Relaxed structures from a DFT study of interstitial H near the interface of amorphous HfO2 on amorphous InGaZnO4

They can include metastable forms and reference structures, such as a clean host or a free molecule. Learned potentials proposed many of the starting structures, and made any amorphous part.

A periodic cell (Ga20HHf40In20O160Zn20, charge +1), relaxed in r2SCAN:
261
Lattice="11 0 0 0 11 0 0 0 26.3517" pbc="T T T"
O 7.908 1.053 0.08
O 6.082 8.396 0.111
In 1.753 9.312 0.25
O 4.396 5.713 0.438
O 5.212 0.076 0.459
Ga 0.887 4.34 0.71
O 3.472 8.27 0.67
O 10.373 5.579 0.828
In 9.563 2.159 0.926
Zn 5.258 2.016 1.001
O 0.244 7.943 1.114
O 7.65 9.787 1.543
Zn 7.004 7.509 1.605
O 7.198 5.437 1.699
In 4.865 9.578 1.835
In 1.894 1.044 1.902
In 9.713 9.543 1.875
O 0.755 10.289 1.853
O 0.765 2.846 1.975
O 1.859 5.377 1.969
Zn 7.296 0.602 2.102
O 3.669 2.157 2.177
Ga 9.023 5.518 2.209
In 3.67 6.603 2.216
O 8.812 7.46 2.307
O 6.633 2.417 2.376
Ga 0.692 6.781 2.488
O 9.24 3.67 2.631
O 9.274 0.86 2.676
O 5.388 7.758 2.786
O 3.214 10.466 2.823
Zn 2.959 3.777 2.87
Zn 6.23 4.207 2.923
O 2.022 7.841 3.127
O 4.527 4.874 3.444
O 5.86 10.859 3.416
O 10.483 5.934 3.622
Ga 1.629 9.63 3.57
Zn 4.256 0.961 3.704
In 0.112 3.844 3.786
Zn 8.184 2.468 3.885
O 10.354 9.283 3.939
O 1.214 0.654 4.083
In 9.149 7.594 4.54
In 10.194 0.367 4.616
O 2.003 4.013 4.56
O 7.691 5.991 4.553
In 5.824 7.201 4.755
O 3.705 6.833 4.921
Ga 6.845 10.389 4.87
O 6.788 3.286 5.044
O 7.322 8.665 4.994
O 10.146 2.673 5.187
O 8.178 0.685 5.26
O 3.761 1.766 5.376
O 2.078 9.47 5.41
In 3.682 4.809 5.501
Ga 7.28 4.821 5.919
In 2.028 0.66 6.057
Zn 5.444 2.176 6.078
Ga 3.007 8.037 6.075
O 5.651 5.619 6.319
O 5.98 0.104 6.354
O 9.904 7.519 6.516
O 10.964 10.75 6.516
O 4.76 8.504 6.684
Zn 0.375 8.809 6.786
Ga 10.604 3.094 6.928
Ga 7.736 0.992 7.112
O 0.045 4.801 7.441
O 8.323 4.896 7.442
O 1.831 7.464 7.35
O 0.992 1.97 7.524
O 3.287 4.501 7.51
Ga 4.853 10.163 7.474
O 6.464 2.265 7.731
Ga 9.723 6.125 7.661
Zn 5.568 7.013 7.69
O 3.118 10.745 7.667
O 9.2 2.187 7.794
Zn 1.743 5.632 7.976
O 8.449 10.631 8.124
In 10.412 0.415 8.467
O 7.194 7.307 8.672
O 0.527 9.504 8.843
In 7.822 3.457 8.972
Zn 2.006 2.302 9.076
Ga 4.245 4.563 9.145
O 5.7 10.43 9.069
O 4.508 6.468 9.209
Ga 2.308 10.016 9.194
In 7.522 9.221 9.287
O 10.169 6.653 9.431
Zn 5.5 1.437 9.454
O 3.913 2.741 9.522
O 3.584 8.923 9.914
O 6.09 4.482 9.96
O 2.376 5.462 9.975
Ga 10.825 8.348 10.126
O 2.082 0.518 10.164
O 7.19 1.928 10.313
O 10.154 0.923 10.452
In 6.289 6.595 10.502
Ga 3.115 7.181 10.469
O 9.187 9.043 10.645
O 1.271 2.823 10.827
O 8.924 3.942 10.759
Ga 9.552 5.666 10.896
Ga 4.843 9.906 11.016
O 1.353 7.865 11.062
O 6.389 8.774 11.106
O 4.968 0.732 11.287
In 8.377 0.627 11.376
Ga 1.631 4.498 11.384
In 3.304 1.929 11.48
Zn 0.704 0.554 11.637
Zn 6.828 3.329 11.725
O 8.068 6.434 11.664
O 4.478 6.723 11.837
O 0.002 5.178 11.956
O 3.217 3.963 12.259
O 0.176 9.87 12.502
In 9.922 3.182 12.625
In 8.48 8.404 12.6
O 4.08 9.425 12.657
O 7.936 2.119 12.934
Ga 4.365 5.209 12.86
Ga 0.965 8.284 12.939
O 2.362 0.925 13.003
O 6.024 4.407 13.139
O 8.095 10.482 13.057
O 10.289 7.451 13.341
Zn 5.367 8.2 13.265
O 10.73 1.452 13.358
O 1.895 6.679 13.456
Zn 7.501 5.76 13.7
O 0.804 3.725 13.933
O 9.185 4.684 13.943
O 7.041 7.636 13.901
Zn 10.137 10.61 13.934
Zn 3.171 10.363 14.011
Hf 0.136 5.661 14.141
Hf 7.444 0.995 14.632
Hf 1.498 1.855 14.578
O 4.169 5.573 14.676
O 1.813 8.889 14.751
O 4.567 8.241 15.148
Hf 2.877 7.156 15.23
O 5.758 2.152 15.319
H 2.622 4.159 15.282
O 0.453 0.03 15.427
O 3.115 0.597 15.54
Hf 5.332 4.102 15.506
O 8.831 10.849 15.496
O 2.99 3.321 15.626
O 6.093 10.654 15.581
O 8.633 2.402 15.675
O 7.049 5.13 15.674
O 1.56 5.661 15.791
O 10.076 6.016 15.896
Hf 8.899 4.388 16.13
O 0.626 2.253 16.368
Hf 5.874 8.798 16.501
Hf 9.979 1.097 16.609
Hf 4.761 0.796 16.706
Hf 1.079 9.603 16.743
O 7.566 7.889 16.953
O 2.301 7.834 17.126
O 10.666 8.178 17.203
O 5.264 4.312 17.438
Hf 0.478 6.311 17.416
O 10.804 4.24 17.497
Hf 1.814 3.312 17.611
O 5.075 7.401 17.833
O 4.814 9.993 17.817
O 10.411 10.55 17.881
O 8.209 4.612 17.969
O 3.494 2.117 18.116
O 6.009 1.477 18.162
Hf 6.698 6.074 18.185
Hf 8.934 8.724 18.238
O 2.203 10.358 18.176
O 9.358 1.92 18.361
O 2.024 5.166 18.536
O 7.891 10.383 18.732
Hf 3.49 8.528 18.903
O 1.09 2.209 19.056
Hf 5.227 3.195 19.196
Hf 9.897 3.748 19.287
O 10.555 6.069 19.293
O 8.046 7.157 19.286
Hf 9.718 0.412 19.721
Hf 2.596 0.836 19.685
O 5.815 5.278 19.75
O 1.638 7.836 19.682
Hf 6.49 0.44 19.945
O 9.915 8.891 20.039
O 6.875 2.539 20.276
O 4.595 1.316 20.36
Hf 1.388 5.825 20.382
O 3.197 9.954 20.448
O 8.633 4.722 20.472
O 4.267 7.594 20.549
O 0.573 0.089 20.585
O 9.772 2.214 20.786
O 4.099 3.823 20.767
O 0.409 4.135 20.808
Hf 9.246 6.609 20.921
O 8.21 0.265 21.084
Hf 0.705 9.089 21.081
O 6.07 9.933 21.398
O 2.33 1.913 21.457
Hf 4.671 5.737 21.562
Hf 7.626 3.607 21.844
O 0.15 7.012 21.753
Hf 0.458 2.311 21.881
O 7.974 7.788 21.918
O 2.567 5.97 21.978
Hf 4.226 9.214 22.18
Hf 4.158 2.346 22.343
O 6.498 5.212 22.288
Hf 7.954 9.741 22.442
O 2.125 8.708 22.524
O 10.109 9.53 22.596
O 4.096 0.199 22.812
O 8.912 5.486 22.819
O 6.203 2.447 22.907
O 5.104 7.388 23.025
O 4.153 4.291 23.205
O 8.77 2.85 23.336
O 0.599 0.834 23.451
O 0.466 3.421 23.544
Hf 1.569 6.994 23.463
Hf 7.247 6.702 23.568
O 8.538 0.068 24.057
O 7.236 8.754 24.122
O 3.294 2.094 24.296
Hf 9.716 4.412 24.4
Hf 10.43 10.431 24.409
O 3.972 9.241 24.481
O 6.146 0.31 24.573
Hf 7.326 2.001 24.621
O 0.111 6.037 24.556
O 2.973 6.347 24.7
Hf 4.148 0.209 24.851
O 5.893 5.844 24.886
O 0.657 8.631 24.876
Hf 1.231 2.048 25.005
Hf 4.013 4.358 25.178
O 8.529 6.35 25.205
Hf 4.601 7.434 25.328
O 5.584 3.077 25.743
O 8.242 3.627 25.652
Hf 7.29 10.027 25.803
O 10.831 0.787 25.946
O 10.763 3.309 25.926
Hf 10.183 7.276 25.854
O 9.325 9.234 25.917
O 2.276 3.691 26.002
O 2.407 0.365 26.102
Zn 6.819 4.815 26.272

A periodic cell (Ga20HHf40In20O160Zn20, charge +1), relaxed in r2SCAN:
261
Lattice="11 0 0 0 11 0 0 0 26.3517" pbc="T T T"
O 7.905 1.061 0.068
O 6.076 8.411 0.104
In 1.742 9.332 0.249
O 4.387 5.725 0.434
O 5.199 0.099 0.464
Ga 0.887 4.35 0.72
O 3.458 8.284 0.666
In 9.562 2.169 0.914
O 10.384 5.601 0.857
Zn 5.239 2.038 1.004
O 0.228 7.968 1.122
O 7.642 9.797 1.537
Zn 6.983 7.506 1.598
O 7.189 5.44 1.686
In 4.855 9.586 1.826
In 1.891 1.056 1.915
In 9.706 9.563 1.864
O 0.749 10.309 1.853
O 0.754 2.852 1.984
O 1.851 5.379 1.992
Zn 7.278 0.615 2.077
O 3.664 2.17 2.202
Ga 9.01 5.524 2.211
In 3.651 6.613 2.206
O 8.793 7.466 2.301
O 6.628 2.439 2.361
Ga 0.67 6.789 2.487
O 9.232 3.679 2.637
O 9.261 0.877 2.663
O 5.366 7.764 2.788
O 3.206 10.462 2.832
Zn 2.963 3.791 2.905
Zn 6.201 4.228 2.907
O 2.004 7.848 3.131
O 5.849 10.875 3.402
O 4.517 4.904 3.472
O 10.465 5.944 3.633
Ga 1.621 9.634 3.582
Zn 4.234 0.953 3.718
In 0.104 3.858 3.793
Zn 8.153 2.469 3.856
O 10.331 9.299 3.93
O 1.218 0.635 4.099
O 7.651 5.997 4.536
In 9.113 7.611 4.513
In 10.183 0.385 4.598
O 1.994 4.008 4.587
In 5.78 7.193 4.761
Ga 6.828 10.387 4.853
O 6.772 3.275 5.04
O 3.666 6.832 4.963
O 7.282 8.659 4.995
O 8.159 0.682 5.241
O 10.175 2.656 5.192
O 3.73 1.744 5.396
O 2.058 9.452 5.442
In 3.64 4.817 5.562
Ga 7.251 4.82 5.894
In 2.009 0.643 6.093
Zn 5.419 2.176 6.062
Ga 2.983 8.025 6.133
O 5.958 0.091 6.342
O 5.623 5.604 6.333
O 9.899 7.531 6.472
O 10.945 10.753 6.5
O 4.738 8.478 6.735
Zn 0.369 8.813 6.766
Ga 10.602 3.075 6.94
Ga 7.709 0.984 7.09
O 0.049 4.785 7.431
O 8.315 4.906 7.402
O 1.8 7.457 7.409
Ga 4.852 10.152 7.484
O 0.969 1.943 7.602
O 3.253 4.514 7.586
Ga 9.737 6.115 7.584
O 6.429 2.254 7.713
Zn 5.521 6.963 7.737
O 3.119 10.742 7.716
O 9.162 2.179 7.76
Zn 1.714 5.632 8.085
O 8.421 10.608 8.094
In 10.37 0.408 8.433
O 7.164 7.266 8.7
O 0.557 9.554 8.846
In 7.766 3.472 8.919
O 5.705 10.414 9.075
Zn 1.975 2.293 9.166
Ga 4.159 4.539 9.267
O 4.481 6.446 9.283
O 10.212 6.7 9.329
In 7.524 9.187 9.266
Ga 2.341 10.005 9.252
Zn 5.464 1.409 9.439
O 3.888 2.685 9.56
O 6.053 4.464 10.028
O 3.6 8.904 10.001
O 2.363 5.403 10.114
Ga 10.856 8.352 10.076
O 2.124 0.479 10.284
O 7.149 1.959 10.275
O 10.064 0.944 10.403
O 8.996 3.981 10.564
In 6.288 6.58 10.555
Ga 3.114 7.144 10.552
O 9.226 9.037 10.619
Ga 9.581 5.711 10.766
O 1.276 2.768 10.946
O 1.351 7.902 11.074
O 6.438 8.763 11.111
Ga 4.881 9.868 11.077
In 8.282 0.631 11.335
O 5.028 0.696 11.322
Zn 0.61 0.596 11.541
In 3.343 1.854 11.566
Ga 1.644 4.426 11.63
O 8.125 6.413 11.635
Zn 6.688 3.304 11.7
O 10.949 5.243 11.9
O 4.512 6.726 11.921
O 3.409 3.917 12.177
In 9.815 3.243 12.41
In 8.501 8.411 12.551
O 0.262 9.957 12.557
O 4.168 9.431 12.754
O 7.875 2.142 12.883
Ga 4.425 5.191 12.917
Ga 1.014 8.321 12.95
O 8.073 10.485 13.01
O 10.677 1.546 13.187
O 6.122 4.45 13.182
O 2.571 1.045 13.309
O 1.957 6.658 13.425
O 10.336 7.5 13.365
Zn 5.435 8.193 13.377
O 1.046 3.882 13.593
Zn 7.675 5.754 13.734
O 7.136 7.599 13.865
Zn 10.163 10.652 13.917
O 9.33 4.588 13.976
Hf 0.145 5.727 14.111
Zn 3.223 10.349 14.103
Hf 1.269 2.05 14.415
Hf 7.393 0.962 14.592
O 1.818 8.836 14.71
O 4.165 5.394 14.76
O 5.63 2.125 15.237
H 2.793 3.952 15.245
Hf 2.93 7.115 15.235
O 4.684 8.111 15.255
O 8.889 10.843 15.39
O 0.554 0.277 15.459
Hf 5.618 4.125 15.463
O 8.399 2.336 15.703
O 2.773 3.067 15.665
O 7.294 5.114 15.664
O 6.116 10.671 15.655
O 1.593 5.65 15.81
O 10.147 5.999 15.913
O 0.07 2.729 16
O 3.164 10.872 15.968
Hf 9.154 4.245 16.192
Hf 9.926 1.115 16.571
Hf 4.748 0.864 16.724
Hf 5.895 8.85 16.654
Hf 1.293 9.755 16.68
O 7.588 7.915 16.938
O 2.395 7.862 17.108
O 10.784 8.261 17.12
O 5.389 4.33 17.391
Hf 0.561 6.422 17.435
Hf 1.731 3.383 17.525
O 10.87 4.347 17.661
O 10.491 10.605 17.815
O 5.137 7.434 17.947
O 8.3 4.59 17.965
O 6.047 1.517 18.118
O 3.512 2.18 18.104
O 4.98 10.08 18.101
Hf 6.784 6.073 18.188
Hf 9.043 8.732 18.173
O 9.332 1.95 18.322
O 2.223 10.28 18.329
O 2.109 5.141 18.54
O 7.951 10.371 18.605
O 1.054 2.051 18.766
Hf 3.54 8.545 18.969
Hf 5.237 3.212 19.163
Hf 9.847 3.734 19.318
O 10.607 6.178 19.314
O 8.136 7.178 19.254
Hf 9.754 0.391 19.666
Hf 2.6 0.849 19.669
O 5.867 5.286 19.739
O 1.7 7.797 19.673
Hf 6.452 0.36 19.828
O 10.004 9.011 19.976
O 6.865 2.525 20.249
O 4.592 1.302 20.328
Hf 1.403 5.793 20.373
O 8.647 4.753 20.515
O 0.592 0.154 20.616
O 4.293 7.625 20.617
O 3.104 9.948 20.553
O 0.43 4.078 20.739
O 9.775 2.181 20.766
O 4.149 3.841 20.767
Hf 9.279 6.644 20.936
O 8.188 0.217 20.966
Hf 0.814 9.126 21.04
O 2.315 1.994 21.383
O 6.047 9.941 21.39
Hf 4.684 5.747 21.574
O 0.182 7.041 21.746
Hf 7.566 3.598 21.809
Hf 0.438 2.264 21.89
O 7.97 7.822 21.886
O 2.571 5.966 21.975
Hf 4.233 9.235 22.227
Hf 4.152 2.355 22.326
O 6.511 5.235 22.298
Hf 7.958 9.774 22.405
O 2.127 8.711 22.57
O 10.11 9.562 22.572
O 4.085 0.235 22.82
O 8.945 5.574 22.843
O 6.183 2.451 22.906
O 5.112 7.403 23.067
O 4.16 4.302 23.201
O 8.75 2.884 23.285
O 0.634 0.828 23.454
O 0.444 3.416 23.532
Hf 1.559 6.994 23.457
Hf 7.26 6.736 23.573
O 8.541 0.112 24.022
O 7.261 8.78 24.107
O 3.282 2.124 24.287
Hf 9.716 4.422 24.372
Hf 10.427 10.432 24.387
O 3.985 9.274 24.494
O 6.144 0.319 24.573
Hf 7.336 1.999 24.599
O 0.11 6.04 24.574
O 2.971 6.351 24.694
Hf 4.145 0.244 24.86
O 5.902 5.855 24.889
O 0.646 8.64 24.879
Hf 1.227 2.066 25.013
Hf 4.011 4.364 25.174
O 8.514 6.368 25.236
Hf 4.596 7.437 25.321
O 8.248 3.624 25.625
O 5.577 3.084 25.74
Hf 7.289 10.033 25.795
O 10.817 0.807 25.928
O 10.761 3.337 25.927
Hf 10.178 7.285 25.86
O 9.321 9.255 25.905
O 2.276 3.699 26.012
O 2.401 0.394 26.11
Zn 6.835 4.817 26.254

A periodic cell (Ga20HHf40In20O160Zn20, net moment 1 μB), relaxed in r2SCAN:
261
Lattice="11 0 0 0 11 0 0 0 26.3517" pbc="T T T"
O 7.922 1.059 0.063
O 6.095 8.392 0.093
In 1.765 9.307 0.246
O 5.217 0.073 0.442
O 4.404 5.71 0.421
Ga 0.884 4.339 0.7
O 3.486 8.267 0.656
O 10.36 5.564 0.797
In 9.579 2.153 0.933
Zn 5.267 2.014 0.999
O 0.264 7.927 1.101
O 7.647 9.795 1.527
Zn 7.011 7.511 1.6
O 7.202 5.439 1.697
In 4.874 9.582 1.83
O 0.762 10.283 1.835
In 1.895 1.042 1.901
In 9.715 9.551 1.87
O 0.757 2.841 1.958
O 1.862 5.377 1.95
Zn 7.309 0.607 2.106
O 3.672 2.156 2.163
Ga 9.029 5.518 2.198
In 3.685 6.597 2.212
O 8.826 7.468 2.278
O 6.649 2.42 2.357
Ga 0.71 6.785 2.489
O 9.244 3.665 2.623
O 9.294 0.832 2.655
O 5.397 7.763 2.775
O 3.217 10.465 2.81
Zn 2.971 3.776 2.868
Zn 6.25 4.205 2.948
O 2.04 7.846 3.115
O 4.532 4.881 3.422
O 5.862 10.864 3.405
O 10.487 5.936 3.602
Ga 1.631 9.63 3.567
Zn 4.255 0.96 3.701
In 0.118 3.843 3.782
Zn 8.198 2.476 3.902
O 10.376 9.278 3.927
O 1.217 0.652 4.068
O 2.01 4.023 4.547
O 7.699 6.002 4.535
In 9.159 7.598 4.533
In 10.198 0.363 4.615
In 5.829 7.22 4.755
O 3.709 6.834 4.917
Ga 6.846 10.403 4.866
O 6.778 3.312 5.018
O 7.336 8.681 4.973
O 8.177 0.707 5.242
O 10.145 2.672 5.179
O 3.757 1.769 5.364
O 2.085 9.472 5.404
In 3.699 4.805 5.498
Ga 7.288 4.836 5.908
In 2.027 0.667 6.056
Zn 5.433 2.2 6.078
Ga 3.014 8.04 6.074
O 5.983 0.117 6.349
O 5.664 5.637 6.314
O 9.914 7.529 6.509
O 10.97 10.756 6.514
O 4.769 8.514 6.674
Zn 0.382 8.817 6.79
Ga 10.605 3.103 6.924
Ga 7.737 1.008 7.106
O 0.052 4.812 7.427
O 8.327 4.909 7.434
O 1.84 7.477 7.357
O 0.991 1.979 7.526
O 3.293 4.507 7.511
Ga 4.857 10.173 7.471
O 6.462 2.282 7.721
Ga 9.729 6.134 7.655
Zn 5.58 7.026 7.69
O 3.121 10.752 7.665
O 9.199 2.201 7.792
Zn 1.75 5.638 7.965
O 8.454 10.639 8.108
In 10.411 0.43 8.472
O 7.205 7.322 8.678
O 0.529 9.516 8.847
In 7.819 3.477 8.967
Zn 2.005 2.312 9.079
Ga 4.246 4.573 9.147
O 5.699 10.439 9.072
O 4.514 6.483 9.208
Ga 2.312 10.027 9.19
In 7.531 9.238 9.295
Zn 5.498 1.446 9.447
O 10.177 6.654 9.429
O 3.911 2.747 9.527
O 3.586 8.934 9.918
O 6.084 4.494 9.98
O 2.387 5.463 9.978
Ga 10.832 8.347 10.122
O 2.089 0.526 10.17
O 7.181 1.95 10.306
O 10.143 0.935 10.467
In 6.297 6.606 10.5
Ga 3.121 7.188 10.465
O 9.196 9.038 10.657
O 1.265 2.827 10.839
O 8.927 3.95 10.763
Ga 9.555 5.673 10.895
Ga 4.846 9.917 11.014
O 1.358 7.864 11.065
O 6.391 8.779 11.122
O 4.983 0.741 11.297
In 8.342 0.613 11.357
Ga 1.637 4.504 11.384
In 3.312 1.932 11.481
Zn 0.702 0.56 11.63
Zn 6.82 3.333 11.724
O 8.072 6.435 11.68
O 4.483 6.727 11.844
O 0.007 5.186 11.96
O 3.219 3.965 12.268
O 0.2 9.881 12.512
In 9.921 3.174 12.601
In 8.484 8.405 12.609
O 4.079 9.431 12.655
O 7.932 2.115 12.931
Ga 4.371 5.211 12.86
Ga 0.97 8.286 12.935
O 2.366 0.932 13.006
O 8.114 10.485 13.073
O 6.027 4.402 13.162
Zn 5.372 8.199 13.244
O 10.728 1.462 13.381
O 10.297 7.459 13.357
O 1.899 6.682 13.459
Zn 7.509 5.766 13.697
O 0.813 3.729 13.938
O 9.19 4.678 13.943
O 7.041 7.643 13.919
Zn 10.135 10.614 13.927
Zn 3.171 10.366 14.006
Hf 0.139 5.661 14.137
Hf 7.453 0.994 14.627
Hf 1.494 1.861 14.57
O 4.171 5.571 14.679
O 1.82 8.89 14.759
O 4.569 8.238 15.133
Hf 2.882 7.154 15.227
O 5.764 2.148 15.317
H 2.639 4.158 15.277
O 0.452 0.026 15.428
O 3.117 0.59 15.543
Hf 5.342 4.1 15.494
O 8.829 10.846 15.511
O 3.001 3.32 15.627
O 6.096 10.65 15.567
O 8.641 2.401 15.674
O 7.056 5.139 15.685
O 1.565 5.66 15.79
O 10.081 6.017 15.897
Hf 8.907 4.386 16.121
O 0.638 2.246 16.372
Hf 5.886 8.789 16.474
Hf 9.985 1.094 16.605
Hf 4.766 0.789 16.696
Hf 1.089 9.604 16.736
O 7.58 7.89 16.944
O 2.31 7.831 17.127
O 10.675 8.18 17.199
O 5.274 4.304 17.431
Hf 0.487 6.311 17.41
O 10.815 4.238 17.491
Hf 1.825 3.312 17.605
O 5.088 7.394 17.813
O 4.824 9.98 17.797
O 10.42 10.55 17.883
O 8.223 4.605 17.966
O 3.503 2.115 18.114
O 6.015 1.468 18.158
Hf 6.707 6.066 18.166
Hf 8.941 8.725 18.23
O 2.215 10.359 18.17
O 9.366 1.92 18.359
O 2.034 5.166 18.531
O 7.904 10.385 18.733
Hf 3.503 8.528 18.89
O 1.1 2.21 19.054
Hf 5.237 3.193 19.188
Hf 9.907 3.749 19.278
O 10.564 6.068 19.286
O 8.053 7.153 19.273
Hf 9.728 0.415 19.717
Hf 2.605 0.836 19.68
O 5.824 5.277 19.735
O 1.647 7.838 19.677
Hf 6.501 0.443 19.943
O 9.92 8.877 20.034
O 6.887 2.541 20.267
O 4.606 1.318 20.357
Hf 1.398 5.828 20.375
O 3.219 9.954 20.435
O 8.642 4.722 20.462
O 4.278 7.59 20.533
O 0.583 0.082 20.575
O 9.782 2.217 20.783
O 4.107 3.824 20.757
O 0.418 4.139 20.801
Hf 9.253 6.609 20.91
O 8.221 0.269 21.082
Hf 0.709 9.085 21.075
O 6.081 9.933 21.39
O 2.339 1.913 21.451
Hf 4.681 5.737 21.55
O 0.158 7.009 21.746
Hf 7.641 3.608 21.84
Hf 0.468 2.318 21.878
O 7.982 7.787 21.908
O 2.577 5.973 21.969
Hf 4.237 9.216 22.172
Hf 4.168 2.348 22.336
O 6.506 5.211 22.275
Hf 7.965 9.741 22.436
O 2.134 8.709 22.513
O 10.119 9.527 22.586
O 4.105 0.199 22.802
O 8.917 5.478 22.807
O 6.213 2.451 22.895
O 5.113 7.387 23.009
O 4.161 4.292 23.194
O 8.781 2.849 23.334
O 0.604 0.835 23.439
O 0.477 3.425 23.536
Hf 1.576 6.997 23.458
Hf 7.254 6.701 23.558
O 8.548 0.062 24.047
O 7.241 8.755 24.11
O 3.302 2.095 24.285
Hf 9.717 4.42 24.404
Hf 10.438 10.429 24.404
O 0.118 6.039 24.546
O 3.986 9.24 24.466
O 6.154 0.316 24.561
Hf 7.332 2.01 24.618
O 2.981 6.347 24.687
Hf 4.155 0.209 24.843
O 5.901 5.843 24.873
O 0.666 8.631 24.865
Hf 1.237 2.044 24.997
Hf 4.013 4.357 25.168
O 8.538 6.357 25.183
Hf 4.611 7.433 25.321
O 8.229 3.647 25.634
O 5.583 3.075 25.732
Hf 10.19 7.278 25.849
Hf 7.295 10.031 25.794
O 10.841 0.779 25.934
O 10.76 3.297 25.912
O 9.333 9.234 25.907
O 2.273 3.694 25.985
O 2.414 0.363 26.085
Zn 6.802 4.814 26.28
